Relaxed structures from a DFT study of the etch step *TaO + *Cl → TaOCl(g) (the Ta is an adatom, and takes Cl from the terrace) on Ta(110) with 3.3 Cl per nm² on its terrace

They can include metastable forms and reference structures, such as a clean host or a free molecule. Learned potentials proposed many of the starting structures, and made any amorphous part.

A slab (4 Cl, 1 O and 65 Ta atoms), relaxed in r2SCAN+rVV10 with the first 32 atoms held:
70
Lattice="11.4097 0 0 -3.8032 10.7572 0 0 0 22.5" pbc="T T F"
Ta 0.951 1.345 6
Ta 3.803 1.345 6
Ta 6.656 1.345 6
Ta 9.508 1.345 6
Ta 0 4.034 6
Ta 2.852 4.034 6
Ta 5.705 4.034 6
Ta 8.557 4.034 6
Ta -0.951 6.723 6
Ta 1.902 6.723 6
Ta 4.754 6.723 6
Ta 7.606 6.723 6
Ta -1.902 9.412 6
Ta 0.951 9.412 6
Ta 3.803 9.412 6
Ta 6.656 9.412 6
Ta 0 0 8.329
Ta 2.852 0 8.329
Ta 5.705 0 8.329
Ta 8.557 0 8.329
Ta -0.951 2.689 8.329
Ta 1.902 2.689 8.329
Ta 4.754 2.689 8.329
Ta 7.606 2.689 8.329
Ta -1.902 5.379 8.329
Ta 0.951 5.379 8.329
Ta 3.803 5.379 8.329
Ta 6.656 5.379 8.329
Ta -2.852 8.068 8.329
Ta 0 8.068 8.329
Ta 2.852 8.068 8.329
Ta 5.705 8.068 8.329
Ta 3.793 1.337 10.611
Ta 9.515 1.344 10.637
Ta -0.037 4.022 10.608
Ta 2.865 4.036 10.645
Ta 8.54 4.042 10.623
Ta -0.977 6.742 10.646
Ta 1.903 6.727 10.572
Ta 4.778 6.714 10.641
Ta 7.602 6.73 10.596
Ta 0.939 9.401 10.639
Ta 3.818 9.407 10.642
Ta 6.666 9.409 10.635
Ta 0.954 1.346 10.703
Ta 6.655 1.342 10.695
Ta 5.718 4.026 10.683
Ta -1.906 9.437 10.703
Ta 0.807 5.389 12.753
Ta 4.731 2.559 12.871
Ta 10.393 2.721 12.91
Ta 6.735 5.437 12.935
Ta 9.432 5.379 12.892
Ta 2.886 8.038 12.858
Ta 8.464 8.038 12.939
Ta 5.734 8.059 12.897
Ta 4.834 10.74 12.904
Ta 2.916 0.083 12.951
Ta 7.677 2.724 12.971
Ta 1.986 2.836 13.037
Ta 3.808 5.347 12.964
Ta 0.033 8.083 12.999
Ta 1.875 10.691 12.964
Ta 7.561 10.749 12.972
O 2.242 4.67 14.268
Cl 5.485 4.111 14.728
Cl 7.18 0.97 14.78
Cl 0.431 1.745 14.811
Ta 1.846 6.612 14.771
Cl -1.623 9.225 14.765

A slab (4 Cl, 1 O and 65 Ta atoms), relaxed in r2SCAN+rVV10 with the first 32 atoms held:
70
Lattice="11.4097 0 0 -3.8032 10.7572 0 0 0 22.5" pbc="T T F"
Ta 0.951 1.345 6
Ta 3.803 1.345 6
Ta 6.656 1.345 6
Ta 9.508 1.345 6
Ta 0 4.034 6
Ta 2.852 4.034 6
Ta 5.705 4.034 6
Ta 8.557 4.034 6
Ta -0.951 6.723 6
Ta 1.902 6.723 6
Ta 4.754 6.723 6
Ta 7.606 6.723 6
Ta -1.902 9.412 6
Ta 0.951 9.412 6
Ta 3.803 9.412 6
Ta 6.656 9.412 6
Ta 0 0 8.329
Ta 2.852 0 8.329
Ta 5.705 0 8.329
Ta 8.557 0 8.329
Ta -0.951 2.689 8.329
Ta 1.902 2.689 8.329
Ta 4.754 2.689 8.329
Ta 7.606 2.689 8.329
Ta -1.902 5.379 8.329
Ta 0.951 5.379 8.329
Ta 3.803 5.379 8.329
Ta 6.656 5.379 8.329
Ta -2.852 8.068 8.329
Ta 0 8.068 8.329
Ta 2.852 8.068 8.329
Ta 5.705 8.068 8.329
Ta 0.954 1.343 10.643
Ta 3.807 1.34 10.594
Ta 9.514 1.332 10.639
Ta -0.963 6.733 10.628
Ta 1.905 6.72 10.574
Ta 4.783 6.707 10.632
Ta 7.622 6.714 10.599
Ta 0.94 9.411 10.648
Ta 3.84 9.428 10.614
Ta 6.675 9.405 10.633
Ta 6.653 1.338 10.699
Ta 0.002 4.024 10.652
Ta 2.874 4.035 10.657
Ta 5.717 4.01 10.701
Ta 8.554 4.021 10.693
Ta -1.907 9.415 10.675
Ta 2.996 8.053 12.753
Ta 2.851 0.144 12.9
Ta -0.905 2.593 12.921
Ta 4.667 2.585 12.915
Ta 1.888 2.71 12.895
Ta 0.957 5.392 12.859
Ta 6.728 5.444 12.916
Ta 5.775 8.047 12.887
Ta 8.492 8.009 12.937
Ta -3.797 10.749 12.911
Ta 4.869 10.708 12.929
Ta -1.908 5.432 12.962
Ta 3.807 5.394 12.991
Ta -0.004 8.078 12.964
Ta 7.56 2.647 13.051
Ta 1.836 10.627 13.054
O 1.556 8.782 14.253
Cl 5.679 4.02 14.73
Cl -1.676 9.323 14.739
Cl 9.188 3.674 14.806
Ta 1.949 6.825 14.768
Cl 7.265 0.77 14.86

A slab (4 Cl, 1 O and 65 Ta atoms), relaxed in r2SCAN+rVV10 with the first 32 atoms held:
70
Lattice="11.4097 0 0 -3.8032 10.7572 0 0 0 22.5" pbc="T T F"
Ta 0.951 1.345 6
Ta 3.803 1.345 6
Ta 6.656 1.345 6
Ta 9.508 1.345 6
Ta 0 4.034 6
Ta 2.852 4.034 6
Ta 5.705 4.034 6
Ta 8.557 4.034 6
Ta -0.951 6.723 6
Ta 1.902 6.723 6
Ta 4.754 6.723 6
Ta 7.606 6.723 6
Ta -1.902 9.412 6
Ta 0.951 9.412 6
Ta 3.803 9.412 6
Ta 6.656 9.412 6
Ta 0 0 8.329
Ta 2.852 0 8.329
Ta 5.705 0 8.329
Ta 8.557 0 8.329
Ta -0.951 2.689 8.329
Ta 1.902 2.689 8.329
Ta 4.754 2.689 8.329
Ta 7.606 2.689 8.329
Ta -1.902 5.379 8.329
Ta 0.951 5.379 8.329
Ta 3.803 5.379 8.329
Ta 6.656 5.379 8.329
Ta -2.852 8.068 8.329
Ta 0 8.068 8.329
Ta 2.852 8.068 8.329
Ta 5.705 8.068 8.329
Ta 0.949 1.326 10.602
Ta 6.668 1.34 10.616
Ta -0.008 4.027 10.645
Ta 2.837 3.997 10.587
Ta 5.738 4.031 10.628
Ta -0.946 6.722 10.596
Ta 1.893 6.729 10.638
Ta 7.62 6.702 10.642
Ta 4.793 6.756 10.562
Ta -1.898 9.402 10.629
Ta 3.807 1.344 10.689
Ta 9.514 1.358 10.689
Ta 8.576 4.026 10.681
Ta 0.949 9.41 10.688
Ta 3.781 9.408 10.698
Ta 6.657 9.4 10.676
Ta 3.923 5.503 12.684
Ta 5.759 0.107 12.892
Ta 1.853 2.622 12.899
Ta 7.531 2.607 12.918
Ta -1.84 5.473 12.932
Ta -0.051 7.97 12.946
Ta 5.738 7.951 12.936
Ta 8.547 8.072 12.86
Ta -0.97 10.657 12.919
Ta -3.701 10.754 12.897
Ta 8.533 0.01 13.008
Ta -0.948 2.748 13.004
Ta 4.722 2.775 12.985
Ta 0.984 5.326 12.95
Ta 6.731 5.363 12.95
Ta 2.798 8.035 13.035
O 3.21 2.748 14.496
Cl 8.54 4.028 14.747
Cl 0.759 9.616 14.744
Cl 10.139 0.945 14.817
Ta 2.949 4.606 14.814
Cl 4.372 8.97 14.838

A slab (3 Cl and 64 Ta atoms), relaxed in r2SCAN+rVV10 with the first 32 atoms held:
67
Lattice="11.4097 0 0 -3.8032 10.7572 0 0 0 22.5" pbc="T T F"
Ta 0.951 1.345 6
Ta 3.803 1.345 6
Ta 6.656 1.345 6
Ta 9.508 1.345 6
Ta 0 4.034 6
Ta 2.852 4.034 6
Ta 5.705 4.034 6
Ta 8.557 4.034 6
Ta -0.951 6.723 6
Ta 1.902 6.723 6
Ta 4.754 6.723 6
Ta 7.606 6.723 6
Ta -1.902 9.412 6
Ta 0.951 9.412 6
Ta 3.803 9.412 6
Ta 6.656 9.412 6
Ta 0 0 8.329
Ta 2.852 0 8.329
Ta 5.705 0 8.329
Ta 8.557 0 8.329
Ta -0.951 2.689 8.329
Ta 1.902 2.689 8.329
Ta 4.754 2.689 8.329
Ta 7.606 2.689 8.329
Ta -1.902 5.379 8.329
Ta 0.951 5.379 8.329
Ta 3.803 5.379 8.329
Ta 6.656 5.379 8.329
Ta -2.852 8.068 8.329
Ta 0 8.068 8.329
Ta 2.852 8.068 8.329
Ta 5.705 8.068 8.329
Ta 0.955 1.344 10.647
Ta 3.805 1.34 10.647
Ta 6.666 1.351 10.613
Ta 0.002 4.042 10.619
Ta 2.848 4.038 10.644
Ta 5.695 4.041 10.633
Ta -0.952 6.716 10.599
Ta 1.903 6.729 10.647
Ta 4.747 6.726 10.634
Ta 7.6 6.72 10.646
Ta -1.895 9.41 10.645
Ta 3.79 9.403 10.628
Ta 9.513 1.352 10.69
Ta 8.556 4.026 10.702
Ta 0.949 9.41 10.683
Ta 6.659 9.415 10.668
Ta 4.73 2.719 12.842
Ta 8.541 8.099 12.842
Ta 0.059 0.014 12.923
Ta 5.767 0.092 12.926
Ta 1.907 2.668 12.873
Ta -0.861 2.753 12.921
Ta -1.842 5.433 12.938
Ta 0.952 5.363 12.873
Ta 3.804 5.414 12.886
Ta 6.589 5.394 12.902
Ta -0.053 7.955 12.924
Ta 5.684 8.03 12.876
Ta 2.874 8.072 12.889
Ta -0.97 10.75 12.916
Ta 4.702 10.689 12.921
Ta 7.523 2.633 12.956
Cl 9.832 1.126 14.734
Cl 0.731 9.555 14.714
Cl 8.123 4.357 14.752

A molecule (1 Cl, 1 O and 1 Ta atoms), relaxed in r2SCAN+rVV10:
3
pbc="F F F"
Ta 0.193 -0.343 0.646
O 0.33 -1.38 -0.688
Cl -0.523 1.723 0.042

A molecule (1 Cl, 1 O and 1 Ta atoms, net moment 2 μB), relaxed in r2SCAN+rVV10:
3
pbc="F F F"
Ta 0.12 0.037 -0.723
O 1.61 -0.032 0.092
Cl -1.729 -0.005 0.63

A slab (4 Cl, 1 O and 65 Ta atoms), relaxed in r2SCAN+rVV10 with the first 32 atoms held:
70
Lattice="11.4097 0 0 -3.8032 10.7572 0 0 0 22.5" pbc="T T F"
Ta 0.951 1.345 6
Ta 3.803 1.345 6
Ta 6.656 1.345 6
Ta 9.508 1.345 6
Ta 0 4.034 6
Ta 2.852 4.034 6
Ta 5.705 4.034 6
Ta 8.557 4.034 6
Ta -0.951 6.723 6
Ta 1.902 6.723 6
Ta 4.754 6.723 6
Ta 7.606 6.723 6
Ta -1.902 9.412 6
Ta 0.951 9.412 6
Ta 3.803 9.412 6
Ta 6.656 9.412 6
Ta 0 0 8.329
Ta 2.852 0 8.329
Ta 5.705 0 8.329
Ta 8.557 0 8.329
Ta -0.951 2.689 8.329
Ta 1.902 2.689 8.329
Ta 4.754 2.689 8.329
Ta 7.606 2.689 8.329
Ta -1.902 5.379 8.329
Ta 0.951 5.379 8.329
Ta 3.803 5.379 8.329
Ta 6.656 5.379 8.329
Ta -2.852 8.068 8.329
Ta 0 8.068 8.329
Ta 2.852 8.068 8.329
Ta 5.705 8.068 8.329
Ta 3.816 1.344 10.64
Ta 6.651 1.32 10.633
Ta 0.958 1.356 10.61
Ta -0.022 4.036 10.628
Ta 2.856 4.025 10.595
Ta -0.953 6.729 10.607
Ta 1.91 6.72 10.649
Ta 4.782 6.725 10.579
Ta 7.606 6.725 10.644
Ta -1.898 9.428 10.649
Ta 9.504 1.35 10.664
Ta 5.721 4.013 10.655
Ta 8.561 4.03 10.686
Ta 0.956 9.403 10.704
Ta 3.798 9.396 10.678
Ta 6.656 9.426 10.673
Ta 3.976 5.386 12.784
Ta 2.875 0.03 12.857
Ta 0.076 0.128 12.947
Ta 7.597 2.538 12.943
Ta -0.947 2.727 12.915
Ta 1.857 2.667 12.892
Ta 0.963 5.377 12.918
Ta 6.729 5.356 12.908
Ta -1.875 5.519 12.946
Ta -0.145 8.035 12.926
Ta 5.656 7.958 12.916
Ta 8.531 8.094 12.892
Ta 4.781 10.723 12.896
Ta 2.858 7.933 13.021
Ta 2.022 10.749 12.98
Ta 4.764 2.638 13.085
O 2.432 5.97 14.252
Cl 8.395 4.136 14.742
Cl 6.709 9.377 14.715
Cl 1.257 9.092 14.784
Ta 2.921 4.113 14.876
Cl 4.625 2.706 15.754

A slab (4 Cl, 1 O and 65 Ta atoms), relaxed in r2SCAN+rVV10 with the first 32 atoms held:
70
Lattice="11.4097 0 0 -3.8032 10.7572 0 0 0 22.5" pbc="T T F"
Ta 0.951 1.345 6
Ta 3.803 1.345 6
Ta 6.656 1.345 6
Ta 9.508 1.345 6
Ta 0 4.034 6
Ta 2.852 4.034 6
Ta 5.705 4.034 6
Ta 8.557 4.034 6
Ta -0.951 6.723 6
Ta 1.902 6.723 6
Ta 4.754 6.723 6
Ta 7.606 6.723 6
Ta -1.902 9.412 6
Ta 0.951 9.412 6
Ta 3.803 9.412 6
Ta 6.656 9.412 6
Ta 0 0 8.329
Ta 2.852 0 8.329
Ta 5.705 0 8.329
Ta 8.557 0 8.329
Ta -0.951 2.689 8.329
Ta 1.902 2.689 8.329
Ta 4.754 2.689 8.329
Ta 7.606 2.689 8.329
Ta -1.902 5.379 8.329
Ta 0.951 5.379 8.329
Ta 3.803 5.379 8.329
Ta 6.656 5.379 8.329
Ta -2.852 8.068 8.329
Ta 0 8.068 8.329
Ta 2.852 8.068 8.329
Ta 5.705 8.068 8.329
Ta 0.922 1.343 10.578
Ta 3.795 1.348 10.649
Ta 6.658 1.34 10.607
Ta 9.508 1.341 10.644
Ta 2.848 4.043 10.596
Ta 5.726 4.032 10.627
Ta -0.947 6.747 10.634
Ta 1.889 6.724 10.64
Ta 4.747 6.712 10.611
Ta 3.799 9.399 10.649
Ta 8.554 4.037 10.689
Ta -0.015 4.055 10.655
Ta 7.611 6.718 10.663
Ta -1.895 9.43 10.677
Ta 0.946 9.421 10.703
Ta 6.656 9.399 10.672
Ta 1.73 2.678 12.783
Ta 5.849 0.034 12.926
Ta 0.049 0.109 12.916
Ta 7.581 2.552 12.949
Ta 4.742 2.69 12.92
Ta 10.388 2.709 12.908
Ta 6.652 5.341 12.908
Ta 3.847 5.401 12.893
Ta -1.894 5.529 12.947
Ta 5.629 7.941 12.947
Ta 2.833 8.038 12.861
Ta 8.534 8.102 12.895
Ta 4.779 10.729 12.89
Ta 2.849 0.13 13.021
Ta -0.12 8.073 12.979
Ta 0.943 5.429 13.081
O 3.275 2.099 14.254
Cl 8.758 3.91 14.747
Cl 6.622 9.435 14.715
Cl 0.65 9.729 14.784
Ta 2.779 3.953 14.877
Cl 1.067 5.351 15.752

A slab (4 Cl, 1 O and 65 Ta atoms), relaxed in r2SCAN+rVV10 with the first 32 atoms held:
70
Lattice="11.4097 0 0 -3.8032 10.7572 0 0 0 22.5" pbc="T T F"
Ta 0.951 1.345 6
Ta 3.803 1.345 6
Ta 6.656 1.345 6
Ta 9.508 1.345 6
Ta 0 4.034 6
Ta 2.852 4.034 6
Ta 5.705 4.034 6
Ta 8.557 4.034 6
Ta -0.951 6.723 6
Ta 1.902 6.723 6
Ta 4.754 6.723 6
Ta 7.606 6.723 6
Ta -1.902 9.412 6
Ta 0.951 9.412 6
Ta 3.803 9.412 6
Ta 6.656 9.412 6
Ta 0 0 8.329
Ta 2.852 0 8.329
Ta 5.705 0 8.329
Ta 8.557 0 8.329
Ta -0.951 2.689 8.329
Ta 1.902 2.689 8.329
Ta 4.754 2.689 8.329
Ta 7.606 2.689 8.329
Ta -1.902 5.379 8.329
Ta 0.951 5.379 8.329
Ta 3.803 5.379 8.329
Ta 6.656 5.379 8.329
Ta -2.852 8.068 8.329
Ta 0 8.068 8.329
Ta 2.852 8.068 8.329
Ta 5.705 8.068 8.329
Ta 9.5 1.321 10.619
Ta 3.833 1.366 10.648
Ta 2.825 4.028 10.593
Ta 8.585 4.038 10.623
Ta 1.89 6.744 10.612
Ta 4.749 6.733 10.577
Ta 7.61 6.711 10.603
Ta 0.929 9.415 10.644
Ta 6.661 9.414 10.629
Ta 0.96 1.332 10.667
Ta 6.66 1.349 10.671
Ta 0.005 4.037 10.673
Ta 5.708 4.019 10.664
Ta -0.958 6.726 10.661
Ta -1.901 9.41 10.689
Ta 3.781 9.414 10.708
Ta 3.687 5.373 12.763
Ta 8.606 0.049 12.948
Ta 10.447 2.564 12.913
Ta 1.939 2.733 12.897
Ta 7.722 2.714 12.882
Ta 9.527 5.32 12.912
Ta 6.682 5.373 12.927
Ta 0.946 5.524 12.93
Ta -0.06 8.131 12.914
Ta 5.739 8.091 12.854
Ta 1.809 10.743 12.912
Ta 7.583 10.708 12.921
Ta 2.895 0.156 12.953
Ta 4.723 2.796 13.042
Ta 8.506 7.887 12.971
Ta 2.757 8.02 13.097
O 5.202 4.76 14.261
Cl 6.884 1.18 14.748
Cl 0.183 3.908 14.712
Cl -1.998 9.481 14.721
Ta 4.722 6.649 14.845
Cl 3.08 8.138 15.722
